Relaxed structures from a DFT study of interstitial H in amorphous InGaZnO4 (cooled at 270 K/ps)

They can include metastable forms and reference structures, such as a clean host or a free molecule. Learned potentials proposed many of the starting structures, and made any amorphous part.

A periodic cell (24 Ga, 24 In, 96 O and 24 Zn atoms), relaxed in r2SCAN:
168
Lattice="13.0094 0 0 0 13.0094 0 0 0 13.0094" pbc="T T T"
Ga 3.816 0.783 0.004
Zn 0.598 6.487 0.024
O 9.025 7.945 0.056
O 6.897 10.194 0.118
O 7.206 2.152 0.213
O 7.041 4.633 0.306
Ga 8.306 11.383 0.339
O 3.201 2.49 0.481
O 11.833 3.597 0.54
Zn 3.134 8.139 0.493
O 3.306 6.118 0.619
O 12.818 10.006 0.739
In 5.324 5.729 0.95
O 11.788 12.561 0.972
Zn 10.642 7.345 1.165
O 8.618 12.97 1.221
In 7.596 8.795 1.492
O 4.282 12.861 1.52
O 7.16 6.775 1.621
In 10.968 10.681 1.694
Ga 10.813 4.176 1.891
O 0.878 6.944 1.926
O 1.451 12.254 1.874
O 9.9 5.761 1.96
O 3.734 9.213 2.004
In 7.3 3.345 2.057
Zn 0.363 8.821 2.146
O 8.829 10.409 2.082
O 5.004 4.028 2.246
In 3.058 11.148 2.34
O 9.474 2.963 2.421
O 1.089 2.009 2.505
In 3.058 2.929 2.454
O 11.278 8.622 2.512
Zn 2.659 6.176 2.593
In 12.823 0.279 2.714
Zn 7.926 0.264 2.975
Zn 8.415 6.217 3.121
O 4.54 6.673 3.135
O 6.723 1.789 3.217
In 5.154 0.467 3.332
O 6.539 9.026 3.282
O 12.048 4.45 3.384
Ga 4.832 8.486 3.364
O 2.031 4.466 3.474
O 1.314 9.908 3.462
Zn 0.205 6.13 3.576
O 11.454 11.591 3.572
Ga 0.296 3.122 3.697
Zn 7.588 10.548 3.794
O 6.598 12.126 3.822
O 7.413 4.741 3.865
Zn 5.49 5.041 3.889
O 11.838 1.743 3.992
Ga 10.03 2.145 3.99
O 3.752 11.972 4.122
O 3.631 1.821 4.202
O 9.29 0.523 4.314
O 9.021 7.734 4.297
Ga 10.826 8.216 4.268
O 1.882 7.142 4.504
O 0.646 12.839 4.729
Zn 2.447 0.334 4.812
O 11.848 6.714 4.82
Ga 2.179 8.927 4.763
Ga 10.171 12.043 4.867
O 4.042 9.105 4.951
In 12.948 10.914 5.06
Zn 10.851 5.066 5.194
O 8.922 10.734 5.205
O 0.976 2.673 5.394
O 9.815 3.332 5.365
O 11.806 9.265 5.39
O 4.549 4.676 5.516
Zn 3.204 6.2 5.502
In 3.013 3.281 5.643
Zn 8.059 4.149 5.68
Zn 12.49 0.989 5.836
Ga 8.278 7.327 5.971
In 4.276 11.121 5.957
O 1.567 10.045 6.114
O 9.191 5.781 6.317
O 6.492 6.969 6.278
O 11.317 12.375 6.28
Zn 12.657 7.755 6.415
O 2.025 4.972 6.599
O 6.182 10.362 6.581
O 3.1 12.775 6.569
Ga 8.034 10.445 6.781
O 11.649 4.591 6.96
O 6.881 3.547 7.082
In 0.454 3.711 7.197
O 4.038 6.856 7.169
In 5.238 8.533 7.214
Zn 10.44 2.932 7.304
In 5.681 5.24 7.338
O 8.355 8.675 7.264
O 12.293 1.98 7.51
O 11.207 7.69 7.645
O 2.684 2.346 7.68
O 1.162 7.803 7.716
O 3.7 10.005 7.673
O 9.418 1.452 7.936
Ga 1.732 9.567 7.941
Zn 10.207 12.725 7.879
Ga 2.596 0.516 8.117
O 8.728 11.46 8.124
In 10.497 5.854 8.165
In 2.398 6.253 8.335
O 12.973 10.303 8.398
In 7.755 2.414 8.647
O 9.362 4.117 8.795
O 4.217 4.708 8.882
Zn 11.738 8.885 8.937
Ga 2.936 3.448 9.142
O 1.274 4.487 9.071
In 7.74 7.953 9.136
O 1.034 0.207 9.162
O 6.866 5.88 9.203
O 6.767 0.648 9.313
Zn 12.155 1.457 9.352
O 5.68 8.355 9.368
Zn 3.937 10.918 9.43
O 3.767 12.915 9.361
Ga 12.974 11.698 9.548
O 11.327 12.68 9.603
O 9.336 6.816 9.7
O 2.275 9.884 9.769
In 7.669 11.757 9.85
O 11.832 5.817 9.983
Ga 8.376 4.977 10.112
O 3.14 6.854 10.21
Ga 5.273 0.295 10.314
In 5.152 6.208 10.424
O 5.609 11.355 10.429
O 12.194 2.965 10.548
O 7.315 3.422 10.493
Ga 0.042 4.582 10.498
O 7.979 9.633 10.453
O 2.601 2.662 10.713
O 11.16 8.647 10.754
Ga 2.653 8.497 10.892
Zn 1.629 1.025 10.98
Ga 10.7 6.69 11.159
O 12.791 11.129 11.299
In 5.999 9.354 11.414
Zn 9.497 9.254 11.612
O 8.256 12.503 11.698
O 5.105 1.393 11.756
O 4.887 4.517 11.826
O 9.226 5.473 11.761
In 11.037 12.482 11.82
O 12.912 0.853 11.955
Ga 6.269 3.182 11.995
O 1.054 4.958 11.979
O 6.388 7.104 11.98
O 4.057 8.982 11.988
Zn 12.617 9.094 12.038
O 10.197 1.407 12.055
O 2.546 12.778 12.142
Ga 11.798 2.35 12.282
In 2.893 4.13 12.259
O 1.43 8.202 12.256
Ga 8.534 1.06 12.741
O 11.762 7.002 12.679
O 10.035 10.796 12.683
Ga 7.958 6.298 12.863
In 0.727 11.988 13.002

A periodic cell (24 Ga, 1 H, 24 In, 96 O and 24 Zn atoms, charge +1), relaxed in r2SCAN:
169
Lattice="13.0094 0 0 0 13.0094 0 0 0 13.0094" pbc="T T T"
Ga 3.787 0.703 0.026
O 6.793 10.214 0.029
O 7.293 2.584 0.135
O 8.867 7.954 0.209
Ga 8.176 11.436 0.314
O 3.351 2.444 0.487
O 11.877 3.562 0.594
Zn 4.128 8.725 0.561
O 3.176 5.647 0.702
O 12.758 10.039 0.723
In 5.245 5.659 0.821
O 11.688 12.594 0.97
O 7.344 5.483 1.1
O 8.312 0.084 1.153
Zn 10.633 7.387 1.184
O 5.517 7.659 1.395
In 7.342 8.801 1.492
O 4.267 12.787 1.532
In 10.883 10.708 1.693
O 1.377 12.335 1.834
Ga 10.901 4.202 1.932
O 0.853 6.972 1.957
O 8.664 10.476 2.034
In 7.376 3.562 2.068
O 10.053 5.809 2.102
Zn 0.353 8.862 2.112
O 3.646 9.341 2.228
O 5.16 4.05 2.258
In 3.121 2.947 2.435
O 9.476 3.032 2.439
O 1.136 2.026 2.498
Zn 2.565 6.098 2.494
O 11.217 8.697 2.506
In 2.844 11.183 2.506
In 12.772 0.332 2.699
Zn 7.98 0.209 2.984
In 5.077 0.363 3.339
O 6.727 1.879 3.287
Zn 8.626 6.122 3.276
O 12.136 4.464 3.416
Ga 4.809 8.386 3.39
O 6.559 8.927 3.443
O 1.238 9.937 3.51
O 2.106 4.412 3.557
Zn 0.117 6.26 3.603
O 4.138 6.644 3.632
O 11.392 11.631 3.562
Ga 0.405 3.164 3.704
Zn 7.529 10.526 3.812
O 6.618 12.182 3.822
O 7.407 4.816 3.937
Zn 5.454 5.128 3.909
O 11.851 1.788 3.99
Ga 10.059 2.194 3.996
O 3.698 1.81 4.172
H 6.793 2.166 4.21
O 3.694 11.991 4.203
O 9.268 0.589 4.321
O 8.978 7.784 4.269
Ga 10.781 8.292 4.276
O 0.628 12.852 4.691
O 11.69 6.739 4.774
Ga 2.105 8.955 4.834
Zn 2.407 0.421 4.869
O 1.468 7.247 4.895
Ga 10.139 12.079 4.871
O 3.975 9.094 5.004
In 12.895 10.96 5.118
Zn 10.878 5.057 5.181
O 8.872 10.791 5.194
O 1.032 2.613 5.405
O 9.811 3.375 5.36
Zn 3.149 6.252 5.415
O 11.802 9.286 5.399
O 4.614 4.578 5.537
In 3.041 3.294 5.64
Zn 12.5 1.012 5.822
Zn 8.101 4.246 5.774
Ga 8.238 7.37 5.938
In 4.128 11.095 6.04
O 6.469 6.967 6.235
O 1.568 10.148 6.171
O 9.18 5.842 6.318
Zn 12.752 7.709 6.327
O 11.318 12.392 6.261
O 2.051 4.973 6.595
O 6.12 10.38 6.553
O 3.041 12.817 6.608
Ga 7.964 10.478 6.764
O 11.684 4.586 6.929
O 6.861 3.498 7.012
O 4.023 6.818 7.141
In 5.197 8.52 7.147
In 0.49 3.704 7.192
O 8.351 8.711 7.219
Zn 10.463 2.934 7.299
In 5.659 5.219 7.292
O 12.299 1.987 7.503
O 11.282 7.672 7.585
O 2.666 2.361 7.713
O 9.403 1.435 7.827
O 1.122 7.841 7.847
O 3.669 9.968 7.752
Zn 10.211 12.721 7.862
Ga 1.689 9.595 8.001
In 10.528 5.866 8.117
O 8.714 11.482 8.085
Ga 2.539 0.54 8.158
In 2.383 6.284 8.321
O 12.92 10.342 8.412
In 7.737 2.362 8.538
O 9.373 4.093 8.715
O 4.277 4.672 8.92
Zn 11.764 8.845 8.913
O 1.294 4.489 9.076
O 6.898 5.836 9.099
In 7.782 7.929 9.068
O 0.976 0.243 9.2
O 6.728 0.631 9.23
Ga 2.94 3.468 9.159
O 5.729 8.321 9.28
Zn 12.145 1.484 9.35
O 3.683 12.894 9.409
Zn 3.853 10.886 9.51
Ga 12.9 11.733 9.555
O 11.262 12.73 9.612
O 9.352 6.788 9.673
O 2.205 9.886 9.836
In 7.706 11.792 9.821
O 11.847 5.814 9.925
Ga 8.359 4.919 10.011
Ga 5.258 0.225 10.228
O 3.172 6.836 10.219
In 5.179 6.192 10.314
O 5.629 11.338 10.34
O 7.264 3.343 10.382
O 8.041 9.645 10.392
Ga 0.044 4.592 10.488
O 12.175 2.982 10.55
O 2.68 2.65 10.742
O 11.105 8.632 10.752
Ga 2.563 8.439 10.931
Zn 1.61 1.049 11
Ga 10.731 6.671 11.103
In 6.071 9.355 11.232
O 12.682 11.17 11.301
Zn 9.484 9.27 11.643
O 5.169 1.268 11.75
O 9.191 5.376 11.68
O 6.515 7.1 11.744
O 8.187 12.617 11.674
Ga 6.098 2.947 11.752
O 4.087 9.077 11.794
In 10.954 12.536 11.832
O 5.034 4.498 11.91
O 12.887 0.874 11.971
O 1.016 4.938 11.978
Zn 12.587 9.169 11.969
O 10.15 1.471 12.093
O 1.221 8.16 12.091
O 2.511 12.763 12.138
Ga 11.786 2.379 12.287
In 2.865 4.096 12.3
Ga 8.011 6.376 12.643
Ga 8.448 1.208 12.708
O 11.663 6.894 12.694
O 9.919 10.85 12.686
Zn 0.604 6.529 13.004
In 0.653 12 12.985

A periodic cell (24 Ga, 1 H, 24 In, 96 O and 24 Zn atoms, charge +1), relaxed in HSE06:
169
Lattice="13.0094 0 0 0 13.0094 0 0 0 13.0094" pbc="T T T"
Ga 3.785 0.722 0.04
O 6.797 10.216 0.014
O 7.299 2.577 0.126
O 8.846 7.951 0.213
Ga 8.174 11.444 0.304
O 3.331 2.456 0.503
O 11.845 3.553 0.593
Zn 4.154 8.713 0.553
O 3.189 5.648 0.688
O 12.746 10.041 0.722
In 5.241 5.641 0.83
O 11.707 12.591 0.987
O 8.319 0.084 1.147
O 7.326 5.448 1.055
Zn 10.613 7.377 1.181
O 5.537 7.641 1.369
In 7.333 8.817 1.473
O 4.257 12.816 1.55
In 10.883 10.713 1.689
Ga 10.896 4.198 1.942
O 1.371 12.3 1.854
O 0.851 6.971 1.954
O 8.667 10.477 2.013
In 7.378 3.563 2.059
O 10.046 5.801 2.115
Zn 0.344 8.861 2.11
O 3.676 9.364 2.211
O 5.157 4.043 2.259
O 1.138 2.006 2.518
In 3.111 2.936 2.45
O 9.472 3.037 2.459
Zn 2.57 6.096 2.478
O 11.202 8.701 2.499
In 2.853 11.179 2.522
In 12.782 0.319 2.715
Zn 7.976 0.229 2.977
In 5.072 0.366 3.347
O 6.715 1.886 3.275
Zn 8.636 6.124 3.306
O 12.136 4.446 3.421
Ga 4.807 8.395 3.386
O 6.554 8.937 3.411
O 2.099 4.409 3.536
O 1.248 9.923 3.51
Zn 0.128 6.242 3.602
O 4.15 6.651 3.619
O 11.389 11.621 3.564
Ga 0.407 3.151 3.711
Zn 7.525 10.536 3.798
O 6.613 12.194 3.803
O 7.408 4.81 3.927
Zn 5.449 5.112 3.909
O 11.855 1.776 3.994
Ga 10.068 2.192 4.004
O 3.697 1.811 4.183
H 6.782 2.175 4.192
O 3.7 11.99 4.21
O 9.28 0.585 4.305
O 8.983 7.783 4.294
Ga 10.784 8.287 4.267
O 0.624 12.838 4.707
O 11.699 6.741 4.762
Ga 2.104 8.945 4.838
Zn 2.408 0.406 4.889
O 1.484 7.236 4.884
Ga 10.136 12.074 4.87
O 3.969 9.102 4.989
In 12.898 10.945 5.096
Zn 10.89 5.06 5.2
O 8.852 10.807 5.198
O 1.046 2.622 5.412
O 9.819 3.365 5.372
Zn 3.156 6.243 5.409
O 11.795 9.289 5.387
O 4.612 4.569 5.543
In 3.051 3.283 5.662
Zn 12.484 0.999 5.83
Zn 8.109 4.244 5.773
Ga 8.251 7.372 5.963
In 4.142 11.085 6.034
O 1.543 10.127 6.17
O 9.191 5.841 6.315
O 6.484 6.967 6.269
Zn 12.744 7.714 6.327
O 11.296 12.394 6.265
O 6.117 10.367 6.547
O 2.064 4.956 6.605
O 3.058 12.799 6.621
Ga 7.958 10.478 6.768
O 11.694 4.602 6.942
O 6.865 3.511 7.025
O 4.03 6.818 7.133
In 0.487 3.714 7.183
In 5.2 8.515 7.16
O 8.35 8.717 7.235
Zn 10.455 2.944 7.316
In 5.657 5.221 7.295
O 12.3 2.005 7.5
O 11.288 7.669 7.595
O 2.7 2.351 7.718
O 3.669 9.962 7.729
O 1.14 7.827 7.831
O 9.399 1.448 7.874
Zn 10.193 12.724 7.874
Ga 1.686 9.582 7.997
In 10.534 5.872 8.126
O 8.684 11.494 8.091
Ga 2.556 0.536 8.163
In 2.396 6.283 8.312
O 12.929 10.336 8.439
In 7.72 2.361 8.542
O 9.374 4.114 8.709
O 4.275 4.675 8.917
Zn 11.746 8.854 8.918
O 1.292 4.488 9.065
O 6.888 5.841 9.106
In 7.778 7.933 9.079
O 0.988 0.245 9.199
O 6.712 0.638 9.235
Ga 2.936 3.474 9.155
Zn 12.147 1.483 9.345
O 5.74 8.337 9.268
O 3.685 12.892 9.421
Zn 3.86 10.884 9.487
Ga 12.912 11.738 9.561
O 11.276 12.725 9.619
O 9.351 6.802 9.66
O 2.224 9.87 9.817
In 7.69 11.8 9.825
O 11.837 5.802 9.935
Ga 8.353 4.926 10
Ga 5.255 0.226 10.242
O 3.191 6.845 10.197
In 5.18 6.186 10.315
O 5.63 11.34 10.334
O 7.264 3.346 10.375
O 8.033 9.652 10.39
Ga 0.048 4.589 10.484
O 12.185 2.977 10.556
O 2.672 2.668 10.741
O 11.098 8.634 10.761
Ga 2.575 8.437 10.923
Zn 1.609 1.054 11.008
Ga 10.725 6.67 11.101
In 6.069 9.36 11.221
O 12.708 11.188 11.311
Zn 9.479 9.288 11.64
O 9.175 5.4 11.661
O 6.518 7.114 11.709
O 8.136 12.621 11.674
O 5.158 1.281 11.753
Ga 6.106 2.953 11.75
O 4.094 9.078 11.786
In 10.991 12.539 11.842
O 5.033 4.495 11.909
O 12.88 0.875 11.98
O 1.026 4.937 11.968
Zn 12.597 9.179 11.965
O 10.151 1.446 12.091
O 1.222 8.156 12.065
O 2.501 12.785 12.168
Ga 11.773 2.377 12.283
In 2.865 4.095 12.306
Ga 7.989 6.384 12.629
Ga 8.446 1.196 12.7
O 11.649 6.892 12.693
O 9.921 10.879 12.674
Zn 0.593 6.534 12.99
In 0.658 12.009 13.003

A periodic cell (24 Ga, 1 H, 24 In, 96 O and 24 Zn atoms, charge +1), relaxed in r2SCAN:
169
Lattice="13.0094 0 0 0 13.0094 0 0 0 13.0094" pbc="T T T"
Ga 3.765 0.805 0.036
O 7.375 2.595 0.046
In 0.683 12.033 -0.001
O 6.827 10.231 0.073
O 8.839 7.938 0.252
Ga 8.196 11.458 0.374
O 3.337 2.563 0.516
O 11.922 3.646 0.516
O 3.288 6.065 0.54
Zn 3.877 8.133 0.572
O 12.768 10.056 0.726
In 5.316 5.574 0.909
O 11.723 12.607 0.984
O 7.369 5.346 1.065
O 8.313 0.127 1.191
Zn 10.601 7.37 1.217
In 7.338 8.824 1.538
O 4.264 12.835 1.496
O 5.573 7.572 1.554
In 10.899 10.718 1.701
Ga 10.976 4.214 1.906
O 0.766 6.985 1.921
O 1.42 12.321 1.865
In 7.693 3.469 1.976
O 9.999 5.752 2.069
Zn 0.345 8.88 2.126
O 3.6 9.243 2.119
O 8.691 10.499 2.057
Zn 2.465 6.088 2.323
O 9.672 2.909 2.387
In 2.933 11.142 2.419
O 1.087 2.03 2.519
In 2.981 3.003 2.483
O 4.739 4.306 2.473
O 11.204 8.7 2.502
In 12.797 0.293 2.738
Zn 7.889 0.476 3.019
O 6.556 2.093 3.122
In 5.096 0.482 3.268
Zn 8.644 6.076 3.349
Ga 4.827 8.445 3.312
O 1.865 4.555 3.442
H 4.52 5.894 3.427
O 12.069 4.432 3.45
O 6.535 9.083 3.456
O 1.255 9.942 3.504
Zn 0.184 6.19 3.633
O 3.973 6.688 3.632
O 11.415 11.638 3.571
Ga 0.358 3.153 3.755
Zn 7.527 10.688 3.777
O 7.564 4.619 3.895
O 6.625 12.337 3.886
Ga 10.133 2.184 4.037
O 11.906 1.752 4.062
Zn 5.771 3.74 4.072
O 3.746 11.997 4.13
O 3.663 1.851 4.177
O 9.287 0.606 4.304
O 8.976 7.762 4.269
Ga 10.789 8.28 4.269
O 11.714 6.735 4.747
O 0.653 12.836 4.737
Zn 2.445 0.358 4.826
Ga 2.121 8.964 4.824
O 1.452 7.264 4.934
O 3.992 9.099 4.944
Ga 10.14 12.095 4.863
In 12.901 10.94 5.114
Zn 10.899 5.064 5.19
O 8.877 10.809 5.185
O 1.075 2.64 5.429
O 9.884 3.349 5.403
Zn 3.09 6.186 5.403
O 11.784 9.284 5.402
O 4.679 4.432 5.489
In 3.105 3.169 5.807
Zn 8.171 4.189 5.795
Zn 12.531 0.981 5.876
Ga 8.269 7.374 5.963
In 4.218 11.108 5.968
O 1.561 10.134 6.171
O 9.206 5.832 6.306
O 6.507 6.983 6.284
Zn 12.781 7.714 6.312
O 11.311 12.388 6.27
O 2.122 4.924 6.614
O 6.154 10.365 6.555
O 3.131 12.835 6.581
Ga 7.997 10.472 6.759
O 11.713 4.613 6.941
O 6.886 3.501 7.022
O 4.04 6.784 7.08
In 5.202 8.509 7.137
In 0.499 3.722 7.202
O 8.4 8.716 7.239
Zn 10.489 2.939 7.339
In 5.679 5.223 7.256
O 12.324 1.999 7.521
O 11.327 7.675 7.586
O 3.697 9.978 7.682
O 2.718 2.322 7.777
O 9.436 1.434 7.886
O 1.161 7.829 7.852
Zn 10.213 12.703 7.877
Ga 1.718 9.587 7.991
In 10.547 5.884 8.121
O 8.716 11.468 8.108
Ga 2.582 0.485 8.155
In 2.425 6.284 8.323
O 12.956 10.329 8.438
In 7.739 2.336 8.543
O 9.392 4.112 8.707
O 4.301 4.679 8.915
Zn 11.774 8.846 8.927
O 1.313 4.496 9.079
O 6.901 5.867 9.098
In 7.763 7.959 9.085
O 1.011 0.237 9.19
Ga 2.964 3.481 9.189
O 6.743 0.612 9.28
O 5.698 8.333 9.306
Zn 12.146 1.482 9.361
Zn 3.934 10.851 9.447
O 3.722 12.857 9.407
Ga 12.934 11.736 9.558
O 11.291 12.722 9.615
O 9.355 6.812 9.657
O 2.288 9.872 9.81
O 11.859 5.829 9.944
In 7.704 11.752 9.851
Ga 8.356 4.938 9.986
O 3.178 6.812 10.23
Ga 5.265 0.208 10.272
O 7.237 3.375 10.332
In 5.197 6.224 10.323
O 8.004 9.624 10.447
O 5.633 11.319 10.389
O 12.209 2.994 10.543
Ga 0.066 4.61 10.497
O 2.69 2.697 10.78
O 11.092 8.657 10.763
Ga 2.587 8.441 10.931
Zn 1.601 1.097 10.99
Ga 10.712 6.686 11.093
In 6.023 9.348 11.339
O 12.729 11.191 11.311
Ga 6.121 2.955 11.725
O 9.177 5.386 11.659
Zn 9.467 9.272 11.684
O 8.199 12.59 11.694
O 5.158 1.307 11.754
O 6.501 7.091 11.8
In 10.991 12.529 11.84
O 4.073 8.962 11.913
O 12.892 0.886 11.964
O 5.053 4.497 11.957
O 1.048 4.984 11.988
O 1.19 8.167 12.035
Zn 12.586 9.22 11.96
O 10.179 1.463 12.081
O 2.506 12.845 12.15
Ga 11.799 2.391 12.277
In 2.909 4.208 12.286
Ga 8.477 1.171 12.686
Ga 8.01 6.361 12.659
O 11.601 6.891 12.701
O 9.939 10.86 12.707
Zn 0.518 6.577 12.964

A periodic cell (24 Ga, 1 H, 24 In, 96 O and 24 Zn atoms, charge +1), relaxed in HSE06:
169
Lattice="13.0094 0 0 0 13.0094 0 0 0 13.0094" pbc="T T T"
O 7.383 2.586 0.04
In 0.687 12.04 0.015
Ga 3.767 0.819 0.051
O 6.83 10.233 0.055
O 8.816 7.933 0.257
Ga 8.194 11.466 0.364
O 3.319 2.571 0.53
O 11.896 3.63 0.521
O 3.296 6.058 0.532
Zn 3.905 8.146 0.563
O 12.754 10.059 0.725
In 5.304 5.565 0.916
O 7.345 5.316 1.032
O 11.74 12.604 0.999
O 8.318 0.126 1.182
Zn 10.582 7.36 1.213
O 5.581 7.563 1.541
In 7.326 8.839 1.517
O 4.255 12.858 1.516
In 10.896 10.722 1.697
Ga 10.969 4.208 1.916
O 0.767 6.986 1.917
O 1.414 12.288 1.88
In 7.698 3.467 1.969
O 8.691 10.5 2.035
O 9.987 5.742 2.075
Zn 0.337 8.88 2.12
O 3.63 9.274 2.099
Zn 2.467 6.089 2.311
O 9.663 2.915 2.405
In 2.947 11.15 2.434
O 1.092 2.012 2.537
In 2.971 3 2.495
O 4.713 4.318 2.479
O 11.186 8.702 2.495
In 12.806 0.283 2.75
Zn 7.888 0.487 3.01
O 6.547 2.101 3.098
In 5.095 0.493 3.278
Ga 4.826 8.456 3.301
O 1.849 4.551 3.416
H 4.511 5.904 3.411
Zn 8.649 6.076 3.371
O 6.534 9.087 3.425
O 12.064 4.414 3.456
O 1.263 9.928 3.503
Zn 0.192 6.177 3.627
O 3.976 6.698 3.622
O 11.412 11.63 3.572
Ga 0.357 3.141 3.758
Zn 7.526 10.692 3.765
O 7.564 4.613 3.89
O 6.62 12.343 3.858
Ga 10.139 2.181 4.045
O 11.909 1.741 4.062
Zn 5.766 3.757 4.058
O 3.752 12 4.141
O 3.661 1.854 4.183
O 9.295 0.603 4.289
O 8.981 7.756 4.294
Ga 10.792 8.274 4.26
O 11.722 6.735 4.733
O 0.648 12.822 4.749
Zn 2.445 0.347 4.847
Ga 2.122 8.956 4.826
O 1.464 7.258 4.928
O 3.986 9.109 4.924
Ga 10.137 12.092 4.862
In 12.908 10.922 5.085
Zn 10.915 5.064 5.208
O 8.857 10.826 5.191
O 1.086 2.652 5.432
O 9.892 3.339 5.414
Zn 3.097 6.187 5.404
O 11.779 9.287 5.387
O 4.683 4.418 5.504
In 3.111 3.166 5.818
Zn 8.181 4.188 5.797
Zn 12.512 0.966 5.883
Ga 8.279 7.373 5.986
In 4.223 11.096 5.965
O 1.541 10.114 6.17
O 9.217 5.832 6.307
O 6.52 6.979 6.319
Zn 12.775 7.717 6.309
O 11.286 12.395 6.275
O 2.134 4.913 6.621
O 6.147 10.354 6.55
O 3.136 12.813 6.596
Ga 7.987 10.473 6.762
O 6.897 3.513 7.038
O 11.725 4.627 6.954
O 4.049 6.785 7.078
In 0.498 3.73 7.191
In 5.21 8.504 7.154
In 5.678 5.221 7.262
O 8.39 8.722 7.253
Zn 10.482 2.947 7.356
O 12.327 2.014 7.518
O 11.333 7.671 7.594
O 3.699 9.966 7.664
O 2.753 2.316 7.779
O 1.175 7.817 7.841
O 9.428 1.446 7.927
Zn 10.194 12.708 7.89
Ga 1.714 9.574 7.987
In 10.555 5.888 8.132
O 8.687 11.478 8.114
Ga 2.597 0.486 8.162
In 2.436 6.283 8.313
In 7.72 2.329 8.547
O 12.966 10.324 8.465
O 9.4 4.133 8.708
O 4.302 4.683 8.913
Zn 11.762 8.853 8.93
O 1.314 4.494 9.066
O 6.897 5.869 9.114
In 7.767 7.959 9.095
O 1.023 0.24 9.191
Ga 2.963 3.487 9.183
O 6.727 0.614 9.281
O 5.716 8.339 9.298
Zn 12.151 1.481 9.355
Zn 3.936 10.851 9.427
O 3.724 12.854 9.418
O 9.361 6.826 9.65
Ga 12.945 11.742 9.564
O 11.304 12.718 9.622
O 2.303 9.858 9.793
In 7.69 11.756 9.854
Ga 8.352 4.937 9.979
O 11.854 5.816 9.954
O 3.194 6.822 10.205
Ga 5.262 0.205 10.285
O 7.24 3.369 10.329
In 5.197 6.226 10.322
O 7.999 9.628 10.445
O 5.634 11.317 10.382
O 12.225 2.987 10.55
Ga 0.073 4.606 10.492
O 2.685 2.712 10.775
O 11.089 8.66 10.771
Ga 2.594 8.437 10.921
Zn 1.605 1.099 11.001
Ga 10.709 6.685 11.092
In 6.025 9.353 11.328
O 12.753 11.209 11.321
O 9.157 5.407 11.644
Ga 6.128 2.958 11.728
Zn 9.467 9.293 11.677
O 8.157 12.593 11.691
O 5.152 1.313 11.759
O 6.492 7.097 11.783
O 4.083 8.958 11.896
In 11.025 12.533 11.85
O 12.89 0.886 11.977
O 5.05 4.489 11.962
O 1.059 4.983 11.978
O 1.191 8.165 12.012
Zn 12.596 9.23 11.955
O 10.183 1.439 12.079
O 2.501 12.862 12.179
Ga 11.793 2.388 12.275
In 2.91 4.201 12.29
Ga 8.478 1.161 12.678
Ga 7.987 6.364 12.653
O 11.59 6.889 12.7
O 9.941 10.888 12.695
Zn 0.511 6.581 12.95
